Relaxed point defects in GaAlSb2 (P-4m2)

Each is one defect in a periodic cell, named by the atoms that it adds and removes. Nearby atoms may have rearranged, and its site needn't be the most stable one. Unless it was free, the lattice is the bulk crystal's, which may come from another functional.

One interstitial P atom (Al12Ga12PSb24, atomic moments summing to 0.5 μB), loosely relaxed in r2SCAN+rVV10:
49
Lattice="-4.3378 -8.6755 -6.1286 4.3378 -8.6755 6.1286 -8.6755 4.3378 6.1286" pbc="T T T"
P -4.37 -7.676 -4.092
Al -2.271 -10.864 -3.084
Al -6.418 -6.739 -3.075
Al -2.309 -6.706 -3.129
Sb -2.233 -13.036 -1.593
Sb -6.563 -4.482 -1.558
Sb -2.181 -4.439 -1.599
Sb -2.183 -8.748 -1.469
Sb -6.611 -8.816 -1.442
Ga -4.358 -4.392 -0.072
Ga -4.388 -8.743 0.014
Ga -8.691 -4.4 0.019
Ga -0.043 -4.398 -0.021
Ga -0.043 -0.098 -0.038
Sb -4.338 -10.909 1.525
Sb 0 -10.641 1.462
Sb -4.338 -6.532 1.473
Sb -0.016 -6.485 1.543
Sb -0.086 -2.263 1.484
Sb -8.783 -2.226 1.512
Sb -4.39 -2.246 1.493
Sb -8.748 -6.551 1.55
Sb -0.002 -13.775 1.929
Al -6.518 -10.893 3.047
Al -6.506 -6.47 2.978
Al -6.569 -2.18 3.03
Al -2.156 -10.944 3.051
Al -2.204 -6.592 3.067
Al 2.153 -6.577 3.079
Al -2.231 -2.26 3.071
Sb -6.405 -8.648 4.458
Sb -6.525 -13.028 4.617
Sb -2.193 -8.773 4.599
Sb 2.123 -8.737 4.612
Sb -2.168 -4.426 4.609
Sb -6.507 -4.34 4.563
Sb -6.54 -0.034 4.602
Ga -8.628 -8.317 5.761
Ga -4.354 -8.722 6.137
Ga -0.039 -8.74 6.139
Ga -4.347 -4.386 6.112
Ga 0.004 -4.405 6.15
Ga -8.661 -4.188 6.077
Ga -4.424 -0.064 6.197
Sb -4.32 -6.546 7.641
Sb 0.059 -6.582 7.658
Sb -4.369 -2.248 7.673
Al -6.506 -6.553 9.166
Al -2.14 -6.531 9.205

One interstitial P atom (Al24Ga24PSb48, charge +1), loosely relaxed in r2SCAN+rVV10:
97
Lattice="8.6755 0 -12.2572 4.3378 13.0133 -6.1286 8.6755 4.3378 12.2572" pbc="T T T"
P 14.039 13.017 -15.953
Sb 10.839 8.66 -13.766
Sb 10.89 13.013 -13.8
Sb 15.182 13.022 -13.569
Ga 8.675 8.681 -12.253
Ga 13.014 8.683 -12.264
Ga 12.954 13.019 -12.14
Sb 8.586 2.294 -10.793
Sb 8.689 10.859 -10.75
Sb 8.696 6.509 -10.74
Sb 13.023 6.521 -10.737
Sb 13.003 10.818 -10.696
Sb 17.359 15.215 -10.724
Al 10.902 2.15 -9.257
Al 10.862 6.483 -9.203
Al 10.832 10.827 -9.182
Al 15.189 10.835 -9.187
Al 15.189 15.181 -9.182
Sb 10.842 4.302 -7.666
Sb 6.569 8.664 -7.705
Sb 10.858 8.656 -7.658
Sb 15.196 8.67 -7.653
Sb 6.529 13.002 -7.669
Sb 10.852 13.013 -7.664
Sb 15.197 13.009 -7.657
Sb 6.501 4.345 -7.639
Ga 4.373 0.002 -6.159
Ga 13.028 4.339 -6.153
Ga 4.336 4.326 -6.123
Ga 8.677 4.332 -6.135
Ga 8.704 8.653 -6.137
Ga 13.027 8.673 -6.139
Ga 8.691 13.011 -6.139
Ga 13.022 13.014 -6.146
Ga 17.358 13.008 -6.131
Sb 4.246 10.713 -4.658
Sb 4.348 2.161 -4.612
Sb 8.665 2.209 -4.562
Sb 4.359 6.51 -4.61
Sb 8.687 6.503 -4.608
Sb 13.02 6.507 -4.62
Sb 8.728 10.838 -4.635
Sb 17.367 10.842 -4.617
Sb 13.026 10.851 -4.624
Sb 13.025 15.186 -4.623
Sb 17.338 15.18 -4.611
Al 6.493 2.183 -3.05
Al 6.525 6.527 -3.073
Al 10.859 6.499 -3.075
Al 15.193 6.5 -3.092
Al 10.875 10.828 -3.074
Al 6.563 10.873 -3.126
Al 15.194 10.852 -3.089
Al 15.177 15.182 -3.069
Al 19.475 15.154 -3.043
Sb 2.233 4.34 -1.577
Sb 15.173 8.675 -1.557
Sb 10.895 13.011 -1.551
Sb 10.85 4.342 -1.524
Sb 15.149 4.336 -1.542
Sb 6.518 4.361 -1.531
Sb 6.501 8.715 -1.538
Sb 10.861 8.669 -1.532
Sb 15.202 13.011 -1.534
Ga 17.396 8.788 -0.138
Ga 8.683 4.342 -0.009
Ga 13.002 4.336 0.009
Ga 4.365 4.363 -0.008
Ga 8.684 8.674 -0.029
Ga 13.025 8.675 -0.006
Ga 13.046 13.013 -0.011
Ga 8.829 13.013 0.069
Sb 4.384 2.184 1.489
Sb 8.677 6.52 1.506
Sb 13 6.513 1.518
Sb 8.684 10.816 1.53
Sb 13.028 10.849 1.509
Sb 13.027 15.19 1.502
Al 10.864 10.819 3.048
Al 15.199 10.815 3.037
Al 10.87 15.178 3.047
Al 15.197 15.181 3.032
Al 6.533 2.176 3.053
Al 6.519 6.508 3.053
Al 10.838 6.503 3.055
Al 15.143 6.524 3.078
Sb 6.522 4.341 4.591
Sb 10.863 4.338 4.597
Sb 10.856 8.668 4.604
Sb 10.831 13.006 4.574
Ga 13.057 12.9 5.995
Ga 8.692 4.341 6.109
Ga 8.688 8.672 6.118
Sb 8.688 6.507 7.64
Al 10.854 6.488 9.169
Al 10.861 10.86 9.165
Ga 8.677 4.325 12.191

One interstitial Fe atom (Al12FeGa12Sb24, charge +2, atomic moments summing to 3.5 μB), loosely relaxed in r2SCAN+rVV10:
49
Lattice="-4.3378 -8.6755 -6.1286 4.3378 -8.6755 6.1286 -8.6755 4.3378 6.1286" pbc="T T T"
Fe -4.397 -8.657 -3.119
Al -6.498 -6.515 -3.067
Sb -2.197 -13.023 -1.535
Sb -2.175 -8.684 -1.5
Sb -6.485 -4.355 -1.516
Sb -2.212 -4.333 -1.545
Sb -6.528 -8.681 -1.444
Ga -4.328 -13.029 0.029
Ga -8.664 -4.336 -0.015
Ga -4.339 -4.339 0.026
Ga -4.337 -8.686 0.092
Sb 0.016 -15.123 1.465
Sb -4.325 -10.874 1.548
Sb -0.003 -10.832 1.548
Sb -8.664 -6.482 1.522
Sb -4.331 -6.495 1.546
Sb -0.009 -6.514 1.546
Sb -8.664 -2.184 1.511
Sb -4.331 -2.154 1.518
Sb 0.005 -2.206 1.48
Al -10.832 -2.166 3.043
Al -2.167 -10.851 3.088
Al -6.505 -10.842 3.068
Al -10.834 -6.528 3.051
Al -6.505 -6.517 3.074
Al -2.174 -6.51 3.09
Al -6.503 -2.178 3.056
Al -2.18 -2.18 3.07
Sb -6.495 -13.008 4.604
Sb -6.47 -8.683 4.604
Sb -2.17 -8.682 4.614
Sb 2.15 -8.676 4.591
Sb -6.487 -4.339 4.586
Sb -2.142 -4.336 4.619
Sb -6.517 0.016 4.561
Ga -8.673 -8.546 6.033
Ga -8.696 -0.117 6.037
Ga -0.006 -8.677 6.124
Ga -8.607 -4.336 6.145
Ga -4.326 -4.344 6.116
Ga -4.322 -8.674 6.15
Ga -4.455 -0.001 6.195
Sb -4.325 -6.498 7.639
Sb -4.322 -2.193 7.649
Sb 0.015 -6.531 7.656
Al -6.481 -6.501 9.177
Al -2.166 -6.482 9.177
Al -6.49 -2.171 9.18
Ga -4.348 -4.333 12.196

One interstitial Fe atom (Al12FeGa12Sb24, charge +4, atomic moments summing to 3.6 μB), loosely relaxed in r2SCAN+rVV10:
49
Lattice="-4.3378 -8.6755 -6.1286 4.3378 -8.6755 6.1286 -8.6755 4.3378 6.1286" pbc="T T T"
Fe -4.369 -8.674 -3.121
Al -6.517 -6.472 -3.063
Sb -2.207 -13.032 -1.531
Sb -6.513 -8.668 -1.469
Sb -2.169 -8.682 -1.491
Sb -6.488 -4.329 -1.495
Sb -2.209 -4.323 -1.516
Ga -8.666 -4.332 -0.019
Ga -4.34 -4.323 0.023
Ga -4.331 -8.679 0.089
Sb 0.004 -15.145 1.488
Sb -4.333 -10.879 1.542
Sb -8.664 -6.482 1.525
Sb -4.341 -6.485 1.548
Sb -8.67 -2.183 1.523
Sb -0.009 -2.198 1.483
Sb -4.336 -2.142 1.531
Sb -0.014 -10.852 1.563
Sb -0.021 -6.513 1.554
Al -10.83 -6.534 3.046
Al -6.508 -2.178 3.047
Al -6.507 -10.842 3.053
Al -2.181 -10.836 3.078
Al -6.511 -6.528 3.065
Al -2.184 -6.518 3.079
Al -2.188 -2.196 3.071
Al -10.82 -2.15 3.056
Sb -6.484 -13.009 4.606
Sb -6.471 -8.693 4.617
Sb -2.174 -8.678 4.632
Sb 2.149 -8.671 4.601
Sb -6.481 -4.345 4.587
Sb -2.155 -4.347 4.626
Sb -6.498 0.017 4.568
Ga -8.676 -8.552 6.012
Ga -8.677 -0.128 6.021
Ga -4.324 -8.674 6.144
Ga -0.003 -8.671 6.113
Ga -4.327 -4.356 6.113
Ga -0.003 -4.355 6.136
Ga -8.561 -4.347 6.166
Ga -4.445 -0.008 6.195
Sb -4.319 -2.201 7.649
Sb -4.331 -6.503 7.652
Sb 0.012 -6.524 7.659
Al -6.483 -6.499 9.172
Al -2.166 -6.482 9.162
Al -6.489 -2.175 9.159
Ga -4.334 -4.332 12.163

One interstitial Fe atom (Al12FeGa12Sb24, atomic moments summing to 2.1 μB), relaxed in r2SCAN+rVV10:
49
Lattice="-4.3378 -8.6755 -6.1286 4.3378 -8.6755 6.1286 -8.6755 4.3378 6.1286" pbc="T T T"
Al -6.542 -6.505 -3.043
Sb -2.212 -12.999 -1.54
Sb -6.48 -8.674 -1.516
Sb -2.145 -8.693 -1.478
Sb -6.437 -4.339 -1.512
Sb -2.117 -4.327 -1.498
Ga -4.352 -12.985 0.031
Ga -8.648 -8.677 0
Ga -4.327 -8.694 0.045
Ga -8.568 -4.348 0.047
Ga -4.282 -4.348 0.027
Sb 0.013 -10.885 1.516
Sb -8.658 -6.525 1.539
Sb -4.315 -6.517 1.546
Sb 0.012 -6.504 1.516
Sb -4.31 -2.168 1.525
Sb 0.028 -2.142 1.515
Sb 0.034 -15.187 1.642
Sb -4.37 -10.844 1.59
Sb -8.638 -2.174 1.552
Al -2.156 -10.852 3.073
Al -6.553 -10.84 3.146
Al -10.833 -6.485 3.072
Al -6.503 -6.494 3.059
Al -2.142 -6.502 3.079
Al -10.783 -2.177 3.136
Al -6.469 -2.167 3.089
Al -2.141 -2.157 3.065
Sb -6.383 -13.079 4.638
Sb -2.124 -8.678 4.602
Sb 2.168 -8.683 4.574
Sb -6.406 -8.605 4.645
Sb -6.498 -4.341 4.608
Sb -2.158 -4.326 4.602
Sb -6.474 0.007 4.609
Fe -7.578 -10.848 5.456
Ga -8.7 -8.671 6.085
Ga 0.03 -8.683 6.132
Ga -4.328 -4.327 6.12
Ga -8.629 0.017 6.148
Ga -4.247 -8.67 6.173
Ga -8.647 -4.358 6.158
Sb -0.001 -6.506 7.64
Sb -4.326 -2.166 7.649
Sb -4.325 -6.483 7.656
Al -6.5 -6.527 9.189
Al -2.172 -6.516 9.184
Al -6.503 -2.159 9.186
Ga -4.334 -4.354 12.216

One interstitial Fe atom (Al12FeGa12Sb24, charge -2, atomic moments summing to 2 μB), loosely relaxed in r2SCAN+rVV10:
49
Lattice="-4.3378 -8.6755 -6.1286 4.3378 -8.6755 6.1286 -8.6755 4.3378 6.1286" pbc="T T T"
Ga -4.211 -8.578 -5.892
Al -2.215 -10.518 -3.101
Al -6.58 -6.463 -3.029
Sb -2.191 -4.607 -1.714
Sb -2.163 -12.857 -1.623
Sb -6.494 -8.654 -1.51
Sb -6.4 -4.299 -1.533
Sb -2.227 -8.65 -1.227
Ga -0.132 -4.368 -0.094
Ga -4.298 -12.963 -0.029
Ga -0.065 -12.865 -0.009
Ga -8.486 -4.258 -0.029
Ga -4.19 -4.297 -0.03
Ga 0.021 -8.593 0.142
Ga -4.421 -8.618 0.173
Fe -10.603 -4.949 0.915
Sb -8.638 -6.56 1.483
Sb -0.031 -2.273 1.483
Sb -8.73 -2.139 1.539
Sb -4.331 -2.146 1.529
Sb -0.133 -14.976 1.554
Sb -4.373 -10.841 1.583
Sb 0.045 -10.78 1.586
Sb -4.374 -6.407 1.605
Sb 0.025 -6.415 1.583
Al -11.001 -3.202 2.501
Al -6.531 -2.138 3.048
Al -6.535 -10.819 3.113
Al -2.16 -10.798 3.07
Al -2.165 -6.469 3.098
Al -6.552 -6.438 3.118
Al -2.147 -2.143 3.067
Al 2.175 -10.917 3.212
Al 2.18 -6.481 3.155
Sb -6.441 -13.03 4.527
Sb -6.531 -8.636 4.627
Sb -2.134 -8.645 4.63
Sb -6.554 -4.275 4.641
Sb -2.188 -4.297 4.639
Sb -6.533 0.017 4.605
Sb 2.311 -8.678 4.664
Ga -4.338 -8.669 6.135
Ga 0.09 -8.658 6.123
Ga -4.351 -0.055 6.124
Ga -4.365 -4.346 6.166
Sb -0.021 -6.473 7.626
Sb -4.401 -6.518 7.662
Sb -4.358 -2.192 7.681
Al -2.205 -6.517 9.145

One interstitial Fe atom (Al12FeGa12Sb24, charge -4), loosely relaxed in r2SCAN+rVV10:
49
Lattice="-4.3378 -8.6755 -6.1286 4.3378 -8.6755 6.1286 -8.6755 4.3378 6.1286" pbc="T T T"
Al -2.22 -10.613 -3.092
Al -6.569 -6.367 -2.95
Sb -2.265 -4.594 -1.721
Sb -2.183 -12.889 -1.589
Sb -6.424 -8.644 -1.564
Sb -2.172 -8.618 -1.339
Sb -6.669 -4.267 -1.311
Ga -0.15 -4.408 -0.141
Ga -4.295 -4.279 -0.055
Ga -4.311 -12.986 0.018
Ga -0.044 -12.882 -0.006
Ga -8.592 -8.731 -0.01
Ga -4.34 -8.622 0.124
Ga 0.012 -8.628 0.136
Ga -12.832 -4.157 0.221
Ga -8.834 -4.096 0.329
Fe -10.815 -5.2 0.891
Sb 0.022 -2.299 1.381
Sb -8.722 -6.631 1.503
Sb -4.287 -2.152 1.543
Sb -4.377 -10.827 1.595
Sb 0.015 -10.804 1.609
Sb -4.38 -6.411 1.591
Sb 0.032 -6.437 1.555
Sb -0.07 -14.918 1.652
Sb -8.674 -1.828 1.715
Al -10.863 -3.382 2.232
Al -2.033 -2.112 2.995
Al -6.552 -10.899 3.141
Al -2.19 -10.862 3.142
Al -2.156 -6.455 3.078
Al 2.191 -6.487 3.127
Al -6.607 -6.438 3.06
Al -6.452 -2.072 3.105
Al 2.191 -10.912 3.189
Sb -6.437 -13.111 4.503
Sb -6.537 -8.644 4.579
Sb -2.099 -8.635 4.616
Sb -6.555 -4.281 4.618
Sb -2.159 -4.266 4.608
Sb 2.361 -8.674 4.654
Sb -6.476 0.053 4.655
Ga 0.143 -8.67 6.115
Ga -4.33 -8.598 6.073
Ga -4.351 -4.322 6.129
Sb -4.388 -6.483 7.614
Sb 0.014 -6.511 7.65
Sb -4.34 -2.201 7.656
Al -2.195 -6.54 9.11

One interstitial Fe atom (Al12FeGa12Sb24, charge -3, atomic moments summing to 1.3 μB), loosely relaxed in r2SCAN+rVV10:
49
Lattice="-4.3378 -8.6755 -6.1286 4.3378 -8.6755 6.1286 -8.6755 4.3378 6.1286" pbc="T T T"
Ga -4.22 -8.555 -5.942
Al -2.194 -10.654 -3.068
Al -6.544 -6.388 -2.973
Sb -2.24 -4.6 -1.709
Sb -2.178 -12.924 -1.571
Sb -6.467 -8.628 -1.527
Sb -2.169 -8.613 -1.377
Sb -6.61 -4.277 -1.367
Ga -0.148 -4.411 -0.105
Ga -4.271 -4.271 -0.053
Ga -4.313 -12.975 0.016
Ga -0.047 -12.925 0.014
Ga -4.339 -8.609 0.09
Ga 0.007 -8.65 0.11
Ga -8.774 -4.155 0.241
Fe -10.814 -5.258 0.78
Sb -8.689 -6.621 1.533
Sb 0.014 -2.32 1.461
Sb -4.306 -2.138 1.545
Sb -0.044 -14.988 1.635
Sb -4.352 -10.8 1.568
Sb 0.014 -10.819 1.596
Sb 0.028 -6.468 1.557
Sb -4.361 -6.41 1.571
Sb -8.676 -1.907 1.675
Al -10.848 -3.432 2.193
Al -2.088 -2.095 3.033
Al -6.529 -10.768 3.09
Al -2.181 -10.839 3.131
Al 2.177 -6.509 3.142
Al -6.554 -6.409 3.082
Al -2.157 -6.448 3.079
Al -6.467 -2.062 3.108
Al 2.174 -10.924 3.195
Sb -6.461 -12.965 4.471
Sb -6.522 -8.597 4.622
Sb -2.12 -8.622 4.616
Sb -6.534 -4.259 4.634
Sb -2.16 -4.264 4.615
Sb 2.296 -8.697 4.668
Sb -6.505 0.078 4.658
Ga 0.09 -8.652 6.135
Ga -4.32 -8.601 6.113
Ga -4.306 -0.056 6.139
Ga -4.338 -4.329 6.152
Sb -4.38 -6.479 7.659
Sb 0.011 -6.485 7.665
Sb -4.353 -2.191 7.672
Al -2.183 -6.481 9.161

One interstitial Fe atom (Al12FeGa12Sb24, charge -1, atomic moments summing to 1.6 μB), relaxed in r2SCAN+rVV10:
49
Lattice="-4.3378 -8.6755 -6.1286 4.3378 -8.6755 6.1286 -8.6755 4.3378 6.1286" pbc="T T T"
Al -2.163 -10.829 -3.052
Al -6.57 -6.505 -3.026
Sb -2.205 -13.001 -1.527
Sb -6.491 -8.677 -1.509
Sb -2.13 -8.679 -1.501
Sb -6.443 -4.336 -1.502
Sb -2.112 -4.323 -1.506
Ga -0.014 -13.086 -0.006
Ga -4.35 -12.987 0.031
Ga -8.646 -8.698 0.03
Ga -4.31 -8.679 0.027
Ga -4.278 -4.35 0.026
Ga -8.573 -4.345 0.058
Sb 0.029 -10.908 1.489
Sb -8.664 -6.529 1.549
Sb 0.006 -6.503 1.517
Sb -8.65 -2.163 1.548
Sb -4.312 -2.168 1.523
Sb 0.044 -2.113 1.487
Sb -4.352 -10.832 1.566
Sb -4.334 -6.515 1.555
Sb -0.018 -15.187 1.693
Al -2.126 -2.145 3.048
Al -2.137 -10.863 3.058
Al -6.518 -10.841 3.117
Al -6.518 -6.526 3.085
Al -2.152 -6.504 3.078
Al 2.163 -6.502 3.076
Al -10.803 -2.164 3.12
Al -6.475 -2.17 3.084
Sb -6.347 -13.031 4.601
Sb -6.386 -8.655 4.619
Sb -2.109 -8.686 4.593
Sb 2.173 -8.683 4.594
Sb -6.502 -4.346 4.6
Sb -2.156 -4.32 4.589
Sb -6.467 -0.003 4.615
Fe -7.614 -10.852 5.407
Ga -8.648 -12.959 6.11
Ga 0.032 -8.677 6.141
Ga -4.329 -4.325 6.116
Ga -4.241 -8.664 6.158
Ga -8.646 -4.361 6.16
Ga -8.625 0.023 6.151
Sb -4.322 -6.481 7.657
Sb -0.028 -6.504 7.656
Sb -4.335 -2.184 7.671
Al -6.5 -6.515 9.187
Al -2.191 -6.502 9.22

One interstitial Fe atom (Al12FeGa12Sb24, charge +1, atomic moments summing to 2.8 μB), loosely relaxed in r2SCAN+rVV10:
49
Lattice="-4.3378 -8.6755 -6.1286 4.3378 -8.6755 6.1286 -8.6755 4.3378 6.1286" pbc="T T T"
Al -6.574 -6.506 -3.013
Sb -2.195 -13.011 -1.541
Sb -6.488 -8.682 -1.509
Sb -2.141 -8.689 -1.485
Sb -6.448 -4.334 -1.501
Sb -2.129 -4.329 -1.493
Ga -4.344 -12.994 0.011
Ga -0.04 -13.008 -0.012
Ga -8.653 -8.674 0.003
Ga -4.324 -8.675 0.02
Ga -4.292 -4.349 0.034
Ga -8.573 -4.342 0.059
Sb 0.016 -10.87 1.538
Sb -4.324 -10.84 1.542
Sb -8.666 -6.523 1.536
Sb -4.31 -6.52 1.544
Sb 0.004 -6.504 1.52
Sb -4.317 -2.17 1.531
Sb 0.029 -2.157 1.532
Sb -8.634 -2.171 1.557
Sb 0.012 -15.188 1.671
Al -6.516 -10.844 3.043
Al -6.502 -6.468 3.04
Al -2.157 -10.853 3.084
Al -10.826 -6.486 3.079
Al -2.145 -6.5 3.083
Al 2.161 -6.503 3.057
Al -10.771 -2.172 3.14
Al -6.467 -2.168 3.094
Al -2.15 -2.157 3.066
Sb -6.381 -13.07 4.62
Sb -2.126 -8.676 4.603
Sb 2.165 -8.672 4.589
Sb -6.403 -8.618 4.623
Sb -6.497 -4.34 4.621
Sb -2.155 -4.325 4.6
Sb -6.48 0.007 4.615
Fe -7.513 -10.85 5.447
Ga 0.019 -8.687 6.141
Ga 4.32 -8.689 6.117
Ga -4.321 -4.335 6.121
Ga -8.638 0.012 6.147
Ga -4.244 -8.676 6.177
Ga -8.651 -4.352 6.159
Sb 0.004 -6.502 7.633
Sb -4.344 -2.17 7.647
Sb -4.333 -6.488 7.654
Al -6.493 -6.525 9.206
Al -2.17 -6.54 9.161

One interstitial Fe atom (Al12FeGa12Sb24, charge +3, atomic moments summing to 4.1 μB), loosely relaxed in r2SCAN+rVV10:
49
Lattice="-4.3378 -8.6755 -6.1286 4.3378 -8.6755 6.1286 -8.6755 4.3378 6.1286" pbc="T T T"
Fe -4.379 -8.668 -3.11
Al -6.513 -6.479 -3.057
Sb -2.208 -13.03 -1.533
Sb -6.525 -8.672 -1.475
Sb -2.163 -8.679 -1.503
Sb -6.485 -4.333 -1.507
Sb -2.213 -4.325 -1.525
Ga -8.666 -4.332 -0.017
Ga -4.343 -4.325 0.032
Ga -4.332 -8.681 0.087
Sb 0.009 -15.149 1.479
Sb -4.332 -10.875 1.536
Sb -8.663 -6.481 1.518
Sb -4.34 -6.49 1.541
Sb -8.665 -2.183 1.512
Sb -0.005 -2.193 1.477
Sb -4.335 -2.145 1.526
Sb -0.013 -10.851 1.557
Sb -0.02 -6.51 1.55
Al -6.505 -10.84 3.06
Al -2.18 -10.836 3.086
Al -10.827 -6.534 3.052
Al -6.511 -6.529 3.072
Al -2.184 -6.517 3.087
Al -6.508 -2.175 3.054
Al -2.186 -2.194 3.076
Al -10.814 -2.149 3.057
Sb -6.481 -13.01 4.594
Sb -6.472 -8.693 4.611
Sb -2.171 -8.678 4.622
Sb 2.147 -8.674 4.594
Sb -6.482 -4.343 4.577
Sb -2.154 -4.344 4.619
Sb -6.505 0.018 4.564
Ga -8.678 -8.556 6.024
Ga -8.686 -0.121 6.032
Ga -4.323 -8.673 6.149
Ga -0.005 -8.674 6.123
Ga -4.33 -4.354 6.118
Ga -0.006 -4.358 6.15
Ga -8.558 -4.344 6.176
Ga -4.455 -0.008 6.205
Sb -4.328 -6.503 7.644
Sb -4.319 -2.201 7.645
Sb 0.015 -6.528 7.654
Al -6.48 -6.5 9.176
Al -2.165 -6.484 9.168
Al -6.489 -2.175 9.17
Ga -4.333 -4.333 12.165

One interstitial Co atom (Al12CoGa12Sb24, charge +3, atomic moments summing to 1.9 μB), loosely relaxed in r2SCAN+rVV10:
49
Lattice="-4.3378 -8.6755 -6.1286 4.3378 -8.6755 6.1286 -8.6755 4.3378 6.1286" pbc="T T T"
Co -5.326 -8.702 -3.783
Al -6.531 -6.514 -3.094
Sb -2.173 -13.052 -1.516
Sb -2.123 -8.703 -1.488
Sb -6.487 -4.375 -1.503
Sb -2.177 -4.339 -1.528
Sb -6.472 -8.699 -1.429
Ga -4.324 -13.013 -0.001
Ga -4.265 -8.706 0.045
Ga -8.658 -4.367 0.002
Ga -4.323 -4.386 -0.002
Sb 0.091 -15.15 1.547
Sb -8.621 -6.533 1.526
Sb -4.306 -6.528 1.549
Sb 0.029 -6.533 1.541
Sb -8.634 -2.193 1.516
Sb -4.337 -2.184 1.497
Sb 0.105 -2.248 1.539
Sb -4.32 -10.883 1.56
Sb 0.017 -10.864 1.557
Al -2.184 -2.202 3.024
Al -6.498 -10.86 3.065
Al -2.15 -10.872 3.067
Al -10.748 -6.532 3.098
Al -6.471 -6.544 3.071
Al -2.136 -6.518 3.055
Al -10.752 -2.2 3.098
Al -6.483 -2.208 3.052
Sb -6.49 -13.033 4.63
Sb -6.481 -8.709 4.625
Sb -2.169 -8.692 4.606
Sb 2.163 -8.688 4.602
Sb -6.484 -4.365 4.604
Sb -2.139 -4.343 4.615
Sb -6.514 -0.014 4.569
Ga -4.317 -8.692 6.129
Ga -0.01 -8.688 6.102
Ga -8.679 -8.627 6.069
Ga -8.625 -4.365 6.135
Ga -4.321 -4.35 6.105
Ga -8.686 -0.087 6.063
Ga -4.408 -0.023 6.127
Sb -4.32 -6.514 7.638
Sb -0.01 -6.526 7.641
Sb -4.305 -2.198 7.644
Al -6.47 -6.518 9.172
Al -2.172 -6.507 9.174
Al -6.466 -2.179 9.17
Ga -4.339 -4.36 12.199

One interstitial Co atom (Al12CoGa12Sb24, charge +1, atomic moments summing to 1.9 μB), loosely relaxed in r2SCAN+rVV10:
49
Lattice="-4.3378 -8.6755 -6.1286 4.3378 -8.6755 6.1286 -8.6755 4.3378 6.1286" pbc="T T T"
Co -3.478 -8.701 -3.677
Al -2.189 -6.543 -3.089
Al -6.567 -6.523 -3.038
Sb -2.202 -13.017 -1.548
Sb -6.548 -8.696 -1.512
Sb -2.208 -4.37 -1.546
Sb -6.51 -4.347 -1.535
Sb -2.195 -8.695 -1.414
Ga -8.668 -4.358 -0.008
Ga -4.355 -4.372 0.001
Ga 0 -0.026 -0.001
Ga -4.422 -8.707 0.058
Sb -0.082 -15.11 1.503
Sb -4.364 -10.886 1.539
Sb -0.016 -10.866 1.532
Sb -8.687 -6.518 1.516
Sb -4.357 -6.527 1.534
Sb -0.014 -6.525 1.534
Sb -0.075 -2.291 1.501
Sb -8.694 -2.202 1.515
Sb -4.355 -2.193 1.503
Al -10.857 -6.504 3.036
Al -6.52 -2.191 3.046
Al -6.532 -10.881 3.075
Al -2.19 -10.853 3.065
Al 2.159 -10.862 3.068
Al -6.526 -6.529 3.066
Al -2.187 -6.526 3.071
Al 2.162 -6.528 3.069
Al -2.228 -2.194 3.093
Sb -6.512 -13.042 4.617
Sb -6.476 -8.703 4.584
Sb -2.172 -8.693 4.602
Sb 2.159 -8.696 4.617
Sb -6.492 -4.354 4.576
Sb -2.191 -4.364 4.611
Sb -6.483 -0.014 4.565
Ga -8.663 -8.614 6.038
Ga -8.663 -0.11 6.026
Ga -4.332 -8.697 6.137
Ga -0.009 -8.692 6.134
Ga -4.351 -4.363 6.143
Ga -0.016 -4.353 6.123
Ga -8.594 -4.355 6.153
Ga -4.369 -0.03 6.155
Sb -0.022 -6.521 7.64
Sb -4.359 -6.531 7.65
Sb -4.352 -2.201 7.658
Al -2.191 -6.511 9.18

One interstitial Co atom (Al12CoGa12Sb24, charge -1), loosely relaxed in r2SCAN+rVV10:
49
Lattice="-4.3378 -8.6755 -6.1286 4.3378 -8.6755 6.1286 -8.6755 4.3378 6.1286" pbc="T T T"
Al -6.517 -6.466 -3.028
Sb -2.178 -12.959 -1.556
Sb -6.48 -8.656 -1.525
Sb -2.165 -8.672 -1.48
Sb -2.185 -4.395 -1.542
Sb -6.573 -4.323 -1.459
Ga -4.323 -12.994 0.011
Ga -0.024 -12.96 -0.003
Ga -4.334 -8.648 0.043
Ga -4.343 -4.343 0.002
Ga -0.005 -8.656 0.058
Ga -12.954 -4.296 0.058
Ga -8.749 -4.286 0.069
Co -10.878 -5.126 0.943
Sb -0.032 -15.114 1.526
Sb -8.708 -6.547 1.507
Sb -4.31 -2.172 1.527
Sb 0.017 -2.233 1.481
Sb -8.661 -2.099 1.538
Sb -4.348 -10.824 1.552
Sb 0.004 -10.83 1.563
Sb -4.357 -6.485 1.567
Sb 0.017 -6.499 1.56
Al -10.861 -6.429 3.038
Al -10.858 -2.235 3.023
Al -6.509 -10.817 3.11
Al -2.181 -10.843 3.101
Al -2.164 -6.477 3.087
Al 2.191 -6.504 3.1
Al -6.56 -6.439 3.074
Al -6.487 -2.134 3.072
Al -2.112 -2.129 3.055
Sb -6.501 -13.041 4.543
Sb -2.15 -8.655 4.614
Sb 2.237 -8.693 4.632
Sb -6.52 -8.623 4.602
Sb -6.526 -4.291 4.628
Sb -2.162 -4.297 4.611
Sb -6.488 0.018 4.604
Ga 0.042 -8.682 6.126
Ga -4.339 -8.636 6.115
Ga -4.338 -4.32 6.141
Ga -8.681 -0.046 6.101
Ga -4.321 -0.016 6.125
Sb -4.335 -6.494 7.643
Sb 0.02 -6.51 7.642
Sb -4.324 -2.168 7.665
Al -6.484 -6.532 9.221
Al -2.155 -6.521 9.163
